Relaxed point defects in NbKO2 (P-6m2)

Each is one defect in a periodic cell, named by the atoms that it adds and removes. Nearby atoms may have rearranged, and its site needn't be the most stable one. Unless it was free, the lattice is the bulk crystal's, which may come from another functional.

O in place of one K atom (K15Nb16O33, charge -3), loosely relaxed in r2SCAN:
64
Lattice="1.5043 7.8165 -6.4364 1.5043 7.8165 6.4364 7.5214 -2.6055 -6.4364" pbc="T T T"
K 7.843 6.069 -9.664
K 9.206 8.373 -9.663
O 6.058 6.921 -7.755
O 7.57 9.53 -7.756
O 7.538 4.349 -7.702
O 8.997 6.957 -7.56
Nb 4.503 7.813 -6.52
Nb 9.028 10.417 -6.451
Nb 4.519 2.605 -6.378
Nb 7.524 2.601 -6.439
Nb 6.018 5.209 -6.439
Nb 7.507 7.819 -6.405
O 7.496 -0.86 -5.331
O 3.007 6.914 -5.329
O 4.542 9.568 -5.336
O 5.975 6.965 -5.176
O 7.484 9.574 -5.156
O 9.042 12.165 -5.189
O 6.068 1.713 -5.134
O 7.514 4.334 -5.115
O 4.521 4.391 -5.133
O 8.997 6.963 -5.063
K 4.604 0.808 -3.228
K 5.994 3.454 -3.226
K 3.005 3.568 -3.227
K 7.413 6.106 -3.227
K 1.66 6.349 -3.227
K 4.34 6.363 -3.226
O 3.015 8.678 -3.223
K 5.703 8.699 -3.226
K 8.99 8.769 -3.227
K 4.392 11.025 -3.227
K 7.552 11.303 -3.227
K 6.08 13.819 -3.227
O 3.035 1.746 -1.403
O 8.996 6.962 -1.391
O 4.514 14.725 -1.392
O 7.513 4.334 -1.339
O 1.505 4.386 -1.32
O 4.52 4.39 -1.321
O 5.975 6.965 -1.278
O 7.484 9.574 -1.298
O 3.006 12.108 -1.278
O 6.019 12.111 -1.298
O 3.006 6.911 -1.125
O 4.543 9.569 -1.118
Nb 1.502 2.592 -0.085
Nb 4.518 2.605 -0.076
Nb 3.007 5.192 0.031
Nb 6.016 5.209 -0.015
Nb 7.508 7.821 -0.048
Nb 4.511 13.008 -0.048
Nb 1.51 7.814 0.064
Nb 4.503 7.814 0.065
Nb 3.006 10.41 0.066
O 1.501 4.291 1.26
O 4.515 4.294 1.281
O 6.058 6.922 1.3
O 3.009 12.203 1.302
O 3.011 6.909 1.373
O 4.539 9.563 1.384
K 1.474 5.966 3.209
K 2.998 8.673 3.209
Nb 1.509 7.813 6.355

O in place of one K atom (K15Nb16O33, charge -2, atomic moments summing to 0.8 μB), relaxed in r2SCAN:
64
Lattice="1.5043 7.8165 -6.4364 1.5043 7.8165 6.4364 7.5214 -2.6055 -6.4364" pbc="T T T"
K 7.769 6.074 -9.664
K 9.156 8.454 -9.663
O 6.055 6.922 -7.756
O 7.559 9.533 -7.75
O 7.534 4.345 -7.71
O 9.023 6.946 -7.603
Nb 4.509 7.811 -6.51
Nb 4.514 2.601 -6.396
Nb 7.521 2.6 -6.442
Nb 6.016 5.207 -6.442
Nb 7.515 7.814 -6.418
Nb 9.025 10.415 -6.448
O 7.519 -0.871 -5.288
O 3.01 6.94 -5.288
O 4.522 9.554 -5.294
O 5.988 6.959 -5.175
O 7.488 9.563 -5.155
O 9.038 12.162 -5.181
O 6.055 1.717 -5.14
O 7.513 4.333 -5.127
O 4.518 4.379 -5.14
O 9.004 6.959 -5.085
K 4.575 0.826 -3.227
K 3.006 3.541 -3.227
K 5.999 3.458 -3.226
K 7.442 6.096 -3.227
K 1.629 6.289 -3.227
K 4.384 6.294 -3.227
O 3.013 8.682 -3.228
K 5.785 8.699 -3.227
K 8.998 8.748 -3.227
K 4.417 11.079 -3.227
K 7.546 11.299 -3.227
K 6.064 13.832 -3.227
O 3.028 1.744 -1.378
O 9.003 6.959 -1.368
O 4.514 14.733 -1.369
O 7.512 4.333 -1.327
O 1.505 4.383 -1.319
O 4.518 4.379 -1.314
O 5.988 6.96 -1.279
O 7.489 9.564 -1.298
O 3.007 12.121 -1.28
O 6.013 12.119 -1.299
O 3.01 6.941 -1.166
O 4.521 9.553 -1.16
Nb 1.502 2.598 -0.074
Nb 4.513 2.601 -0.058
Nb 3.007 5.2 0.018
Nb 6.015 5.207 -0.011
Nb 7.514 7.815 -0.035
Nb 4.511 13.015 -0.036
Nb 1.507 7.813 0.052
Nb 4.509 7.812 0.055
Nb 3.007 10.414 0.055
O 1.503 4.305 1.261
O 4.509 4.302 1.281
O 6.055 6.923 1.301
O 3.009 12.198 1.301
O 3.011 6.917 1.351
O 4.532 9.561 1.36
K 1.483 5.995 3.21
K 3 8.674 3.21
Nb 1.507 7.813 6.367

O in place of one Nb atom (K16Nb15O33, charge -1), loosely relaxed in r2SCAN:
64
Lattice="1.5043 7.8165 -6.4364 1.5043 7.8165 6.4364 7.5214 -2.6055 -6.4364" pbc="T T T"
K 7.58 6.096 -9.724
O 7.552 4.353 -7.754
O 3.442 6.915 -7.828
O 6.136 6.927 -7.718
O 9.058 6.964 -7.728
O 7.463 9.545 -7.718
Nb 6.064 0.083 -6.435
Nb 7.51 2.658 -6.437
Nb 6.065 5.193 -6.438
Nb 3.053 5.295 -6.434
Nb 4.609 7.694 -6.438
Nb 7.57 7.83 -6.438
Nb 8.958 10.506 -6.433
O 5.994 1.757 -5.167
O 4.525 4.343 -5.16
O 6.138 6.927 -5.158
O 4.417 9.545 -5.181
O 7.464 9.545 -5.156
O 7.513 -0.63 -5.14
O 7.552 4.354 -5.121
O 9.058 6.963 -5.147
O 8.569 12.143 -5.054
O 3.453 6.916 -5.041
K 1.513 6.207 -3.513
K 5.933 3.415 -3.306
K 2.98 8.7 -3.272
K 9.007 8.77 -3.26
K 6.13 13.827 -3.323
K 4.465 0.839 -3.193
K 7.504 0.954 -3.175
K 2.963 3.488 -3.219
K 5.969 8.654 -3.245
K 4.466 11.306 -3.215
K 4.627 6.009 -3.111
K 7.58 6.096 -3.149
K 7.435 11.231 -3.129
O 7.075 4.325 -1.379
O 2.912 1.727 -1.256
O 4.379 4.3 -1.263
O 1.475 4.406 -1.289
O 3.013 6.962 -1.305
O 9.016 7.185 -1.295
O 4.515 9.553 -1.292
O 7.498 9.572 -1.27
O 3.01 12.116 -1.297
O 6.029 12.159 -1.277
O 6.087 6.956 -1.244
Nb 4.426 2.562 -0.001
Nb 1.423 2.699 0
Nb 5.891 5.097 0
Nb 2.95 5.245 -0.001
Nb 1.526 7.83 -0.001
Nb 4.532 7.814 -0.001
Nb 3.023 10.444 0
Nb 6.002 10.445 0
O 2.998 14.28 0.021
O 6.086 6.957 1.244
O 4.377 4.3 1.263
O 1.475 4.406 1.288
O 3.013 6.963 1.303
O 4.515 9.551 1.29
O 3.011 12.105 1.302
K 2.979 8.7 3.272
K 1.513 6.205 3.501

O in place of one Nb atom (K16Nb15O33, charge -3, atomic moments summing to 1.7 μB), loosely relaxed in r2SCAN:
64
Lattice="1.5043 7.8165 -6.4364 1.5043 7.8165 6.4364 7.5214 -2.6055 -6.4364" pbc="T T T"
K 7.568 6.091 -9.742
O 7.547 4.349 -7.756
O 3.432 6.898 -7.848
O 6.128 6.932 -7.73
O 9.053 6.96 -7.737
O 7.473 9.551 -7.722
Nb 6.055 0.011 -6.436
Nb 7.511 2.633 -6.437
Nb 6.064 5.203 -6.437
Nb 3.067 5.314 -6.435
Nb 4.586 7.776 -6.437
Nb 7.559 7.831 -6.437
Nb 8.954 10.535 -6.435
O 5.994 1.743 -5.157
O 4.533 4.34 -5.16
O 7.473 9.551 -5.151
O 7.516 -0.677 -5.104
O 7.547 4.349 -5.118
O 6.13 6.932 -5.144
O 9.053 6.959 -5.137
O 4.486 9.563 -5.15
O 3.44 6.899 -5.022
O 8.591 12.125 -5.028
K 1.508 6.208 -3.522
K 5.926 3.412 -3.305
K 2.989 8.697 -3.296
K 6.124 13.823 -3.318
K 4.477 0.84 -3.197
K 7.504 0.948 -3.188
K 2.963 3.497 -3.214
K 5.98 8.655 -3.24
K 9.008 8.764 -3.247
K 4.466 11.314 -3.221
K 4.619 6.006 -3.117
K 7.568 6.09 -3.129
K 7.429 11.227 -3.13
O 7.094 4.306 -1.406
O 2.981 1.746 -1.288
O 4.395 4.32 -1.279
O 1.474 4.403 -1.309
O 2.996 6.965 -1.311
O 6.022 6.978 -1.272
O 9.02 7.138 -1.332
O 4.504 9.564 -1.303
O 7.498 9.558 -1.279
O 3.012 12.112 -1.306
O 6.037 12.157 -1.278
Nb 1.438 2.633 0
Nb 4.452 2.591 -0.001
Nb 2.95 5.231 0
Nb 5.924 5.178 0
Nb 1.513 7.827 -0.001
Nb 4.507 7.83 0
Nb 6.005 10.433 0
Nb 3.013 10.451 0
O 3.004 14.276 0.015
O 4.393 4.32 1.278
O 1.474 4.403 1.308
O 2.997 6.965 1.31
O 6.021 6.978 1.272
O 4.504 9.563 1.302
O 3.013 12.104 1.309
K 2.987 8.697 3.297
K 1.51 6.204 3.512

O in place of one Nb atom (K16Nb15O33, charge -5), loosely relaxed in r2SCAN:
64
Lattice="1.5043 7.8165 -6.4364 1.5043 7.8165 6.4364 7.5214 -2.6055 -6.4364" pbc="T T T"
K 7.564 6.08 -9.778
O 3.414 6.886 -7.868
O 7.54 4.348 -7.76
O 6.131 6.929 -7.754
O 9.052 6.956 -7.747
O 7.481 9.545 -7.727
Nb 4.51 2.613 -6.437
Nb 7.51 2.614 -6.437
Nb 6.06 5.214 -6.437
Nb 3.072 5.334 -6.435
Nb 4.57 7.838 -6.436
Nb 7.545 7.822 -6.437
Nb 8.946 10.55 -6.435
O 4.537 4.342 -5.157
O 7.522 -0.721 -5.085
O 5.994 1.741 -5.143
O 7.541 4.348 -5.114
O 6.134 6.928 -5.121
O 9.053 6.954 -5.128
O 7.482 9.545 -5.147
O 4.533 9.589 -5.128
O 3.425 6.887 -5.002
O 8.609 12.103 -5.007
K 1.507 6.198 -3.505
K 5.917 3.412 -3.3
K 3 8.693 -3.323
K 6.123 13.824 -3.314
K 4.486 0.842 -3.197
K 7.502 0.935 -3.204
K 2.959 3.501 -3.213
K 5.989 8.656 -3.241
K 9.005 8.751 -3.23
K 4.462 11.319 -3.222
K 4.618 6.007 -3.12
K 7.564 6.079 -3.094
K 7.419 11.225 -3.135
O 7.115 4.283 -1.426
O 9.026 7.094 -1.351
O 3.029 1.772 -1.309
O 4.398 4.332 -1.301
O 1.474 4.411 -1.33
O 2.987 6.97 -1.325
O 5.981 7.003 -1.293
O 4.499 9.576 -1.309
O 7.498 9.556 -1.293
O 3.006 12.114 -1.313
O 6.041 12.158 -1.281
Nb 1.464 2.586 0
Nb 4.47 2.614 -0.001
Nb 2.953 5.223 -0.001
Nb 5.939 5.24 0.001
Nb 1.509 7.822 -0.001
Nb 4.495 7.839 -0.001
Nb 7.539 7.781 0
Nb 3.006 10.456 0
O 3.006 14.278 0.02
O 4.395 4.332 1.301
O 1.473 4.411 1.328
O 2.988 6.971 1.323
O 5.98 7.004 1.292
O 4.5 9.575 1.308
O 3.007 12.104 1.317
K 3 8.694 3.324
K 1.509 6.194 3.493

O in place of one Nb atom (K16Nb15O33, charge -2, atomic moments summing to 0.9 μB), loosely relaxed in r2SCAN:
64
Lattice="1.5043 7.8165 -6.4364 1.5043 7.8165 6.4364 7.5214 -2.6055 -6.4364" pbc="T T T"
K 7.573 6.095 -9.737
O 7.55 4.353 -7.755
O 3.448 6.906 -7.835
O 6.133 6.93 -7.722
O 9.055 6.961 -7.735
O 7.47 9.548 -7.721
Nb 6.061 0.051 -6.436
Nb 7.511 2.648 -6.436
Nb 6.067 5.198 -6.437
Nb 3.062 5.302 -6.435
Nb 4.607 7.735 -6.437
Nb 7.567 7.83 -6.437
Nb 8.958 10.521 -6.436
O 5.991 1.753 -5.159
O 4.53 4.34 -5.159
O 6.134 6.93 -5.153
O 4.448 9.547 -5.17
O 7.471 9.548 -5.153
O 7.518 -0.665 -5.144
O 7.55 4.353 -5.118
O 9.055 6.961 -5.139
O 3.454 6.906 -5.037
O 8.578 12.129 -5.044
K 1.51 6.212 -3.529
K 5.93 3.414 -3.305
K 2.983 8.697 -3.285
K 6.124 13.823 -3.322
K 4.47 0.839 -3.197
K 7.504 0.947 -3.189
K 2.963 3.491 -3.213
K 5.974 8.654 -3.24
K 9.007 8.763 -3.246
K 4.467 11.309 -3.222
K 4.619 6.006 -3.113
K 7.572 6.094 -3.135
K 7.433 11.229 -3.13
O 7.08 4.311 -1.39
O 2.943 1.73 -1.268
O 4.391 4.312 -1.268
O 1.475 4.417 -1.307
O 3.002 6.964 -1.308
O 6.046 6.961 -1.261
O 9.022 7.151 -1.292
O 4.507 9.559 -1.298
O 7.495 9.569 -1.277
O 3.012 12.109 -1.303
O 6.034 12.157 -1.277
Nb 4.44 2.575 -0.001
Nb 1.423 2.686 0
Nb 5.912 5.147 0
Nb 2.952 5.238 0
Nb 1.519 7.83 0
Nb 4.516 7.823 0
Nb 3.017 10.446 0
Nb 6 10.438 0
O 3.004 14.276 0.012
O 4.39 4.312 1.267
O 1.475 4.417 1.307
O 3.003 6.964 1.307
O 6.046 6.962 1.261
O 4.507 9.558 1.298
O 3.013 12.103 1.306
K 2.982 8.698 3.286
K 1.511 6.209 3.521

O in place of one Nb atom (K16Nb15O33, charge -4, atomic moments summing to 0.9 μB), loosely relaxed in r2SCAN:
64
Lattice="1.5043 7.8165 -6.4364 1.5043 7.8165 6.4364 7.5214 -2.6055 -6.4364" pbc="T T T"
K 7.566 6.087 -9.76
O 3.429 6.888 -7.86
O 7.543 4.349 -7.757
O 6.128 6.93 -7.74
O 9.052 6.956 -7.744
O 7.481 9.547 -7.727
Nb 6.048 -0.008 -6.436
Nb 7.511 2.622 -6.436
Nb 6.061 5.208 -6.437
Nb 3.074 5.325 -6.435
Nb 4.578 7.813 -6.437
Nb 7.552 7.826 -6.437
Nb 8.952 10.54 -6.435
O 4.535 4.339 -5.157
O 7.517 -0.71 -5.117
O 5.99 1.744 -5.148
O 7.544 4.349 -5.117
O 6.13 6.93 -5.134
O 9.053 6.956 -5.131
O 7.481 9.547 -5.147
O 4.511 9.578 -5.142
O 3.437 6.889 -5.011
O 8.599 12.111 -5.018
K 1.506 6.207 -3.524
K 5.923 3.411 -3.302
K 2.994 8.695 -3.315
K 6.123 13.822 -3.317
K 4.48 0.841 -3.197
K 7.503 0.936 -3.204
K 2.961 3.501 -3.21
K 5.984 8.655 -3.241
K 9.007 8.752 -3.231
K 4.465 11.318 -3.224
K 4.618 6.005 -3.117
K 7.565 6.087 -3.112
K 7.425 11.225 -3.133
O 7.102 4.292 -1.415
O 3.006 1.761 -1.296
O 4.401 4.33 -1.285
O 1.473 4.416 -1.328
O 2.99 6.966 -1.316
O 5.998 6.991 -1.283
O 9.021 7.105 -1.318
O 4.499 9.571 -1.308
O 7.494 9.559 -1.288
O 3.008 12.11 -1.31
O 6.039 12.155 -1.28
Nb 1.451 2.619 0
Nb 4.467 2.606 -0.001
Nb 2.95 5.223 0
Nb 5.942 5.214 0
Nb 1.511 7.825 -0.001
Nb 4.497 7.837 0
Nb 6.006 10.431 0
Nb 3.01 10.452 0
O 3.007 14.275 0.015
O 4.399 4.33 1.285
O 1.473 4.415 1.327
O 2.99 6.966 1.315
O 5.998 6.992 1.283
O 4.5 9.57 1.307
O 3.009 12.102 1.313
K 2.993 8.695 3.315
K 1.508 6.203 3.514

One K vacancy (K37Nb38O76, charge -1), relaxed in r2SCAN:
151
Lattice="-10.53 -7.8165 0 1.5043 -13.0275 0 1.5043 -2.6055 12.8727" pbc="T T T"
Nb -9.024 -15.634 0.001
Nb -6.018 -15.634 -0.001
Nb -3.012 -15.636 0.003
Nb -7.523 -13.023 0.004
Nb -4.513 -13.027 0.004
Nb -6.018 -10.42 -0.001
Nb -3.005 -10.423 0.004
Nb -4.514 -7.816 -0.001
Nb -1.502 -7.818 0.007
Nb -3.011 -5.212 0.006
Nb 0 -5.207 0.007
Nb -1.505 -2.604 -0.001
O -9.009 -19.116 1.247
O -9.025 -8.666 1.247
O -7.536 -6.088 1.248
O -7.52 -16.505 1.28
O -4.526 -16.512 1.292
O -9.023 -13.892 1.295
O -6.019 -13.893 1.293
O -3.009 -13.899 1.293
O 0.003 -13.894 1.278
O -7.523 -11.271 1.292
O -4.509 -11.288 1.293
O -1.488 -11.298 1.292
O -6.02 -8.682 1.279
O -3.006 -8.688 1.294
O 0.015 -8.696 1.294
O -4.528 -6.086 1.292
O -1.504 -6.079 1.299
O -3.012 -3.473 1.294
O 0.002 -3.455 1.292
K -8.95 -17.497 3.218
K -6.089 -17.493 3.218
K -7.52 -14.792 3.218
K -4.523 -14.784 3.218
K -1.478 -14.75 3.218
K -2.982 -12.159 3.218
K 0.147 -12.159 3.218
K -9.022 -12.133 3.218
K -6.027 -12.136 3.217
K -1.482 -9.567 3.218
K -4.535 -9.539 3.217
K -7.592 -9.425 3.217
K 0.013 -6.971 3.218
K -6.161 -6.947 3.217
K -3.033 -6.946 3.218
K -4.533 -4.352 3.218
K -1.488 -4.32 3.217
K 0.075 -1.61 3.218
O -4.527 -16.511 5.144
O -1.507 -16.501 5.142
O -9.023 -13.893 5.141
O -6.018 -13.893 5.142
O -3.008 -13.899 5.143
O -7.522 -11.272 5.143
O -4.508 -11.289 5.142
O -1.486 -11.297 5.145
O -3.005 -8.688 5.141
O 0.015 -8.695 5.144
O -4.528 -6.086 5.143
O -1.503 -6.079 5.137
O 0.003 -3.456 5.143
O -6.032 -19.115 5.187
O -7.521 -16.505 5.157
O 0.004 -13.893 5.157
O 1.521 -11.299 5.189
O -9.025 -8.665 5.188
O -6.02 -8.682 5.156
Nb -4.518 -18.241 6.442
Nb -6.019 -15.634 6.437
Nb -3.012 -15.636 6.432
Nb 0 -15.631 6.436
Nb -7.523 -13.024 6.431
Nb -4.512 -13.027 6.431
Nb -1.502 -13.027 6.438
Nb -9.026 -10.415 6.442
Nb -6.017 -10.42 6.435
Nb -3.004 -10.423 6.432
Nb 0.006 -10.424 6.444
Nb -7.527 -7.813 6.45
Nb -4.514 -7.816 6.435
Nb -1.502 -7.818 6.43
Nb 1.505 -7.817 6.437
Nb -3.012 -5.212 6.429
Nb 0 -5.208 6.429
Nb -7.522 -18.243 6.452
Nb 1.509 -13.024 6.452
O -7.521 -21.715 7.746
O -6.013 -19.104 7.746
O -7.521 -16.495 7.735
O -4.511 -16.498 7.729
O -1.506 -16.504 7.725
O -9.027 -13.893 7.724
O -6.017 -13.893 7.725
O -3.01 -13.897 7.726
O -0.004 -13.898 7.735
O -7.519 -11.293 7.726
O -4.509 -11.292 7.724
O -1.505 -11.29 7.73
O 1.502 -11.287 7.748
O -6.011 -8.686 7.732
O -3.003 -8.685 7.724
O -0.001 -8.68 7.729
O -4.507 -6.079 7.727
O -1.504 -6.08 7.721
O -0.003 -3.478 7.727
K -9.028 -12.16 9.649
K -6.012 -12.159 9.649
K -7.516 -9.556 9.649
K -7.518 -19.973 9.66
K -4.508 -19.974 9.654
K -6.016 -17.363 9.659
K -3.011 -17.369 9.654
K -7.521 -14.759 9.655
K -4.513 -14.762 9.655
K -1.507 -14.767 9.655
K 1.502 -14.768 9.654
K -3.003 -12.16 9.654
K 0.002 -12.161 9.66
K -4.505 -9.556 9.65
K -1.498 -9.554 9.656
K 1.507 -9.548 9.661
K -3.007 -6.949 9.652
K -0.001 -6.947 9.654
K -1.509 -4.346 9.652
O -7.523 -21.711 11.563
O -6.015 -19.1 11.576
O -3.006 -19.104 11.579
O -7.522 -16.497 11.586
O -4.512 -16.497 11.584
O -1.507 -16.503 11.582
O -6.015 -13.897 11.579
O -3.006 -13.896 11.583
O -0.002 -13.896 11.58
O -7.521 -11.295 11.561
O -4.507 -11.293 11.573
O -1.5 -11.29 11.585
O 1.503 -11.285 11.583
O -6.012 -8.684 11.562
O -3.003 -8.685 11.58
O 0.001 -8.684 11.588
O -1.506 -6.082 11.583
O 1.502 -6.082 11.58
O -0.005 -3.478 11.573
Nb -6.017 -20.85 12.858
Nb 0.001 -15.633 12.871
Nb -7.522 -13.021 12.865
Nb 1.509 -13.031 12.866
Nb -9.021 -10.419 12.857
Nb -6.023 -10.419 12.857
Nb -4.518 -7.82 12.866
